Relaxed structures from a DFT study of the aqueous equilibrium [Ti(OH)4(H2O)2] + NH2OH ⇌ [Ti(NH2O)(OH)3(H2O)] + 2 H2O; ligand, in any protonation state: hydroxylamine

They can include metastable forms and fragments. Learned potentials proposed many of the starting structures.

A dissolved species (5 H, 1 N, 4 O and 1 Ti atoms, singlet), relaxed in B3LYP-D4 in a continuum of water:
11
pbc="F F F"
Ti 0.246 -0.193 -0.506
N -0.396 0.527 1.356
O 0.991 0.513 1.09
H -0.62 -0.076 2.154
H -0.727 1.485 1.515
O 1.862 -0.42 -1.34
O -0.479 -1.874 -0.363
O -0.693 0.997 -1.544
H 2.761 -0.22 -1.038
H -1.36 -2.05 0.005
H -1.585 1.312 -1.33

A dissolved species (7 H, 1 N, 5 O and 1 Ti atoms, singlet), relaxed in B3LYP-D4 in a continuum of water:
14
pbc="F F F"
Ti 0.608 0.539 0.462
N -1.319 -0.935 -1.292
O -0.748 0.306 -1.082
H -1.241 -1.474 -0.395
H -0.834 -1.454 -2.041
O 2.054 0.159 -0.634
O 1.572 0.678 2.037
O 0.026 2.313 0.411
O -0.377 -0.957 1.109
H -0.018 -1.46 1.854
H -2.31 -0.84 -1.556
H 1.34 0.393 2.932
H 1.93 0.189 -1.595
H -0.682 2.54 -0.211

A dissolved species (9 H, 1 N, 6 O and 1 Ti atoms, singlet), relaxed in B3LYP-D4 in a continuum of water:
17
pbc="F F F"
Ti 0.139 -0.759 -0.315
N -0.52 0.457 1.562
O -1.821 1.005 1.474
H -0.496 -0.138 2.397
H 0.13 1.231 1.729
O 1.763 -0.489 0.622
O 0.81 -1.213 -1.971
O -0.407 -2.375 0.346
O -1.611 -0.127 -0.83
O 0.655 1.57 -1.059
H -2.074 0.724 0.55
H 2.548 -0.913 0.242
H 1.166 -0.562 -2.596
H 0.143 -2.904 0.946
H -1.711 0.382 -1.648
H -0.09 2.177 -0.926
H 1.376 1.936 -0.522

A dissolved species (7 H, 1 N, 5 O and 1 Ti atoms, singlet), relaxed in B3LYP-D4 in a continuum of water:
14
pbc="F F F"
Ti -0.52 -0.045 0.514
N -0.315 1.332 -1.073
O 0.111 1.727 0.209
H 0.469 1.323 -1.733
H -1.074 1.935 -1.407
O -0.829 -1.564 -0.515
O 0.347 -0.561 2.074
O -2.209 0.35 1.116
O 1.834 -0.448 -0.465
H -0.723 -1.614 -1.476
H 1.297 -0.748 2.123
H -2.948 -0.266 0.985
H 2.034 -1.396 -0.426
H 2.526 -0.029 0.072

A dissolved species (9 H, 1 N, 6 O and 1 Ti atoms, singlet), relaxed in B3LYP-D4 in a continuum of water:
17
pbc="F F F"
Ti 0.108 0.511 -0.882
N -1.313 -1.303 1.016
O -0.872 -1.007 -0.29
H -0.763 -2.103 1.348
H -2.282 -1.627 0.934
O -1.249 1.345 -1.834
O 1.228 1.985 -0.725
O 1.062 -0.38 -2.211
O 1.839 -0.499 0.657
O -0.605 1.162 1.12
H -2.01 0.813 -2.116
H 1.511 2.42 0.092
H 0.817 -1.28 -2.474
H 1.859 -1.462 0.537
H 1.579 -0.377 1.584
H 0.042 1.514 1.75
H -0.951 0.29 1.492

A dissolved species (7 H, 1 N, 5 O and 1 Ti atoms, singlet), relaxed in B3LYP-D4 in a continuum of water:
14
pbc="F F F"
Ti -0.231 -0.352 -0.7
N 1.765 0.252 1.322
O 0.433 0.468 0.999
H 1.848 -0.23 2.23
H 2.275 1.147 1.385
O -1.404 -1.823 -0.572
O 1.275 -1.026 -1.025
O -0.573 0.809 -2.146
O -2.142 0.758 0.156
H -2.051 1.717 0.274
H -1.035 -2.712 -0.679
H 2.198 -0.337 0.577
H -2.463 0.429 1.011
H 0.105 0.899 -2.832

A dissolved species (9 H, 1 N, 6 O and 1 Ti atoms, singlet), relaxed in B3LYP-D4 in a continuum of water:
17
pbc="F F F"
Ti -0.164 0.99 -0.066
N 0.218 -1.577 1.488
O 0.819 -0.368 1.172
H -0.705 -1.607 0.982
H 0.806 -2.369 1.189
O -1.463 -0.442 -0.028
O -0.835 1.765 -1.626
O 0.858 -0.579 -1.852
O -0.909 2.146 1.17
O 1.575 1.722 -0.118
H -2.215 -0.394 -0.634
H 0.061 -1.658 2.503
H -1.831 2.008 1.44
H 0.385 -1.423 -1.795
H -0.709 1.324 -2.481
H 1.769 -0.793 -1.597
H 2.34 1.256 0.251

A dissolved species (9 H, 1 N, 6 O and 1 Ti atoms, singlet), relaxed in B3LYP-D4 in a continuum of water:
17
pbc="F F F"
Ti -0.295 -0.111 -0.331
N 0.71 -1.936 -0.1
O -0.285 -1.885 -1.07
H 1.632 -2.118 -0.508
H 0.483 -2.6 0.646
O 1.076 0.636 1.393
O -1.736 0.174 -1.531
O -0.828 2.089 0.051
O -1.282 -0.446 1.28
O 1.166 0.571 -1.333
H 1.994 0.325 1.342
H 0.73 0.286 2.229
H -2.018 -0.584 -2.063
H -0.833 2.616 -0.765
H -0.147 2.495 0.613
H -2.209 -0.669 1.11
H 1.843 1.155 -0.964

A dissolved species (5 H, 1 N, 4 O and 1 Ti atoms, singlet), relaxed in B3LYP-D4 in a continuum of water:
11
pbc="F F F"
Ti -1.119 -0.272 -0.227
N 1.64 -0.138 0.876
O 0.436 -0.82 0.851
H 2.089 -0.115 -0.056
H 2.288 -0.611 1.526
O -1.766 1.385 0.369
O -2.275 -1.433 0.071
O -0.609 -0.199 -2.015
H -0.927 -0.814 -2.693
H -1.281 2.18 0.096
H 1.524 0.837 1.201

A dissolved species with 12 outer waters (29 H, 1 N, 16 O and 1 Ti atoms, singlet), relaxed in B3LYP-D4 in a continuum of water:
47
pbc="F F F"
Ti -1.416 -0.539 -1.64
N -1.912 0.714 -0.025
O -0.536 0.584 -0.348
H -2.067 0.431 0.959
H -2.204 1.689 -0.195
O 0.207 -0.888 -2.512
O -2.093 -2.117 -1.106
O -2.456 0.202 -2.936
H 0.984 -1.225 -2.009
H -1.705 -2.807 -0.487
H -2.239 1.119 -3.241
O -1.063 -3.946 0.516
H -0.193 -4.175 0.107
H -0.84 -3.429 1.325
O -2.046 3.62 -0.944
H -1.174 3.62 -0.5
H -1.848 3.358 -1.87
O 1.28 -0.742 1.242
H 0.616 -0.178 0.782
H 1.759 -0.162 1.875
O 0.978 1.521 -3.565
H 0.753 0.633 -3.182
H 1.586 1.922 -2.926
O 2.277 -1.92 -0.962
H 3.203 -1.711 -1.156
H 2.061 -1.466 -0.106
O 0.035 2.142 3.063
H 0.889 1.688 3.221
H 0.145 2.531 2.167
O 1.33 -4.484 -0.757
H 1.758 -3.597 -0.829
H 1.949 -5.024 -0.244
O 2.51 0.778 3.212
H 3.297 1.308 3.012
H 2.748 0.255 3.994
O -1.919 0.153 2.843
H -1.451 -0.708 2.868
H -1.212 0.832 2.957
O -1.473 2.69 -3.527
H -1.633 3.196 -4.337
H -0.54 2.353 -3.588
O -0.46 -2.269 2.636
H -0.058 -2.646 3.433
H 0.265 -1.761 2.183
O 0.383 3.029 0.412
H 1.275 3.297 0.144
H 0.249 2.126 0.039

A dissolved species with 12 outer waters (29 H, 1 N, 16 O and 1 Ti atoms, singlet), relaxed in B3LYP-D4 in a continuum of water:
47
pbc="F F F"
Ti 0.348 -1.436 -0.862
N 0.626 -0.858 1.125
O 1.635 -0.522 0.189
H 1.007 -1.502 1.835
H 0.188 -0.011 1.522
O 1.463 -1.734 -2.306
O -0.238 -3.143 -0.398
O -1.026 -0.335 -1.349
H 2.287 -2.27 -2.173
H -0.913 -3.143 0.327
H -1.759 -0.21 -0.688
O 0.066 3.411 0.242
H 0.196 2.916 -0.601
H -0.607 4.09 0.008
O -1.824 5.242 -0.723
H -2.722 5.058 -0.409
H -1.781 4.842 -1.628
O -1.419 4.044 -3.163
H -2.199 3.663 -3.593
H -0.871 3.268 -2.882
O -2.705 -0.112 0.766
H -3.601 0.255 0.754
H -2.137 0.546 1.255
O 0.119 2.032 -2.164
H 0.934 1.673 -2.591
H -0.379 1.225 -1.894
O 2.02 -4.42 0.379
H 1.936 -5.384 0.433
H 1.134 -4.08 0.084
O -0.914 1.506 1.92
H -0.587 2.24 1.337
H -1.023 1.888 2.82
O -2.144 -2.733 1.556
H -2.419 -1.818 1.309
H -2.955 -3.261 1.508
O 2.27 0.723 -3.304
H 3.116 0.931 -2.88
H 2.033 -0.177 -2.971
O 2.074 -2.908 2.71
H 1.554 -3.365 3.388
H 2.089 -3.528 1.944
O -1.257 2.486 4.499
H -1.739 3.328 4.526
H -0.411 2.68 4.932
O 3.592 -3.31 -1.615
H 3.846 -3.986 -2.261
H 3.1 -3.799 -0.911

A dissolved species with 12 outer waters (31 H, 1 N, 17 O and 1 Ti atoms, singlet), relaxed in B3LYP-D4 in a continuum of water:
50
pbc="F F F"
Ti -0.236 1.324 0.777
N -0.199 2.401 -1.031
O -0.19 3.145 0.169
H 0.652 2.555 -1.594
H -1.057 2.599 -1.556
O 0.161 -0.405 0.078
O 0.149 1.445 2.622
O -2.043 1.146 0.897
O 2.012 1.521 0.528
H 0.755 -0.439 -0.71
H 1.044 1.689 2.903
H -2.586 0.304 0.924
H 2.549 0.896 1.078
H 2.341 2.429 0.705
O 2.138 2.166 -2.859
H 2.007 1.201 -2.7
H 2.952 2.386 -2.381
O -2.82 -2.012 3.451
H -3.404 -1.661 4.139
H -1.931 -1.606 3.632
O -0.337 -0.987 3.859
H -0.236 -0.078 3.488
H 0.227 -1.525 3.261
O -1.635 -2.18 -0.828
H -0.968 -1.549 -0.438
H -1.329 -3.064 -0.575
O 2.269 4.289 0.652
H 2.286 4.701 1.529
H 1.32 4.084 0.485
O 1.575 -0.491 -2.303
H 0.806 -0.895 -2.792
H 2.299 -1.131 -2.377
O -3.484 -1.093 0.947
H -3.279 -1.462 1.841
H -2.933 -1.613 0.318
O 1.289 -2.058 1.869
H 1.347 -2.961 1.525
H 0.847 -1.515 1.159
O 3.356 -0.269 2.068
H 4.176 -0.602 1.675
H 2.721 -1.025 2.024
O -3.37 2.72 -0.975
H -2.959 2.186 -0.257
H -3.484 3.601 -0.588
O -0.657 -1.536 -3.394
H -0.495 -2.347 -3.927
H -1.08 -1.846 -2.562
O -0.115 -3.762 -4.982
H 0.452 -4.411 -4.536
H -0.905 -4.265 -5.235

A dissolved species with 12 outer waters (31 H, 1 N, 17 O and 1 Ti atoms, singlet), relaxed in B3LYP-D4 in a continuum of water:
50
pbc="F F F"
Ti -0.16 -0.187 0.706
N 0.148 0.752 -1.142
O 0.603 1.426 0.005
H 0.921 0.517 -1.771
H -0.587 1.298 -1.616
O -0.458 -1.907 0.07
O 0.704 -0.214 2.36
O -1.853 0.369 1.104
O 2.326 -0.943 -0.015
H -0.427 -2.098 -0.902
H 1.626 0.123 2.411
H -2.634 -0.073 0.663
H 2.432 -1.841 0.385
H 2.85 -0.342 0.555
O -2.293 3.041 0.492
H -2.124 2.121 0.803
H -1.509 3.559 0.786
O 0.899 -2.796 3.236
H 0.805 -1.838 3
H 1.308 -2.805 4.114
O 2.326 3.236 0.875
H 2.9 3.688 0.239
H 1.775 2.609 0.343
O -2.669 -0.374 -2.684
H -2.537 0.597 -2.561
H -3.256 -0.459 -3.45
O 3.285 0.837 1.942
H 3.114 1.765 1.662
H 4.09 0.859 2.48
O -2.183 2.277 -2.105
H -2.255 2.663 -1.191
H -2.124 3.026 -2.716
O 2.074 -1.02 -2.715
H 2.34 -1.05 -1.763
H 2.845 -1.319 -3.22
O -0.482 -2.173 -2.657
H -1.16 -1.472 -2.771
H 0.389 -1.747 -2.816
O -0.121 4.561 1.428
H 0.772 4.194 1.246
H -0.107 5.452 1.048
O -3.854 -0.888 -0.192
H -3.587 -1.794 0.087
H -3.499 -0.785 -1.105
O -2.714 -3.215 0.799
H -2.755 -4.026 0.272
H -1.839 -2.802 0.571
O 2.565 -3.422 1.155
H 1.97 -3.288 1.936
H 2.12 -4.092 0.614

A dissolved species with 12 outer waters (33 H, 1 N, 18 O and 1 Ti atoms, singlet), relaxed in B3LYP-D4 in a continuum of water:
53
pbc="F F F"
Ti -0.182 -0.571 -1.184
N 0.724 -2.403 -1.528
O -0.117 -1.934 -2.526
H 1.703 -2.458 -1.835
H 0.367 -3.263 -1.09
O 1.052 -0.598 0.705
O -1.56 0.175 -2.362
O -0.761 1.373 -0.176
O -1.441 -1.423 0.044
O 1.323 0.368 -1.818
H 2.029 -0.707 0.614
H 0.719 -1.16 1.439
H -1.711 -0.335 -3.171
H -0.805 2.096 -0.842
H -0.157 1.679 0.546
H -2.37 -1.207 -0.158
H 1.796 1 -1.242
O -0.405 -4.381 2.795
H 0.537 -4.576 2.915
H -0.47 -3.397 2.856
O -1.371 0.907 3.474
H -2.086 1.101 2.82
H -1.722 1.17 4.338
O -3.065 1.373 1.323
H -3.435 2.269 1.341
H -2.265 1.434 0.745
O 1.6 3.774 -2.252
H 1.506 4.73 -2.124
H 0.682 3.44 -2.378
O -3.936 -0.169 -0.957
H -3.833 0.401 -0.17
H -3.152 0.049 -1.517
O -0.983 2.767 -2.533
H -1.76 3.315 -2.717
H -1.267 1.818 -2.663
O -0.665 -1.672 2.565
H -1.111 -1.586 1.676
H -0.903 -0.851 3.045
O 2.727 2.32 -0.222
H 2.145 2.45 0.547
H 2.372 2.926 -0.919
O 3.74 -0.307 0.298
H 3.574 0.641 0.105
H 4.341 -0.315 1.058
O 3.47 -1.22 -2.435
H 2.696 -0.61 -2.371
H 3.855 -1.134 -1.544
O -1.182 -4.173 0.056
H -1.367 -3.203 0.065
H -0.883 -4.358 0.972
O 0.821 1.834 2.005
H 0.102 1.671 2.657
H 1.083 0.93 1.728

A dissolved species with 12 outer waters (33 H, 1 N, 18 O and 1 Ti atoms, singlet), relaxed in B3LYP-D4 in a continuum of water:
53
pbc="F F F"
Ti -0.515 -0.451 -1.209
N -0.031 -2.431 -0.785
O -0.838 -2.215 -1.891
H 0.873 -2.845 -1.038
H -0.51 -2.955 -0.047
O 0.915 0.003 0.451
O -1.844 0.031 -2.587
O -0.625 1.758 -0.998
O -1.768 -0.536 0.259
O 1.055 -0.173 -2.256
H 1.818 -0.378 0.304
H 0.588 -0.391 1.292
H -2.103 -0.714 -3.148
H -0.825 2.196 -1.86
H 0.187 2.217 -0.645
H -2.281 0.261 0.466
H 1.748 0.463 -1.998
O 3.419 -1.022 0.014
H 3.591 -1.587 0.808
H 3.275 -1.631 -0.746
O 3.337 1.387 -1.28
H 3.568 0.594 -0.744
H 4.149 1.651 -1.738
O 1.547 3.126 -0.199
H 1.646 3.149 0.765
H 2.278 2.545 -0.521
O 2.629 -2.357 -2.278
H 2.065 -1.552 -2.434
H 3.205 -2.433 -3.053
O 1.077 -3.417 2.3
H 0.474 -2.643 2.431
H 0.853 -4.039 3.008
O -1.373 0.557 4.385
H -0.746 1.285 4.52
H -2.121 0.956 3.87
O -0.489 -1.222 2.48
H -0.759 -0.617 3.212
H -1.111 -1.032 1.724
O -4.212 1.008 -1.701
H -3.351 0.643 -2.044
H -4.548 1.571 -2.414
O -3.483 1.474 2.922
H -3.974 2.2 3.335
H -3.29 1.783 2
O -1.355 2.451 -3.557
H -2.18 2.958 -3.595
H -1.633 1.51 -3.387
O -2.994 2.327 0.383
H -2.089 2.275 0.006
H -3.554 1.93 -0.328
O 3.68 -2.623 2.209
H 2.738 -2.914 2.317
H 3.889 -2.132 3.019
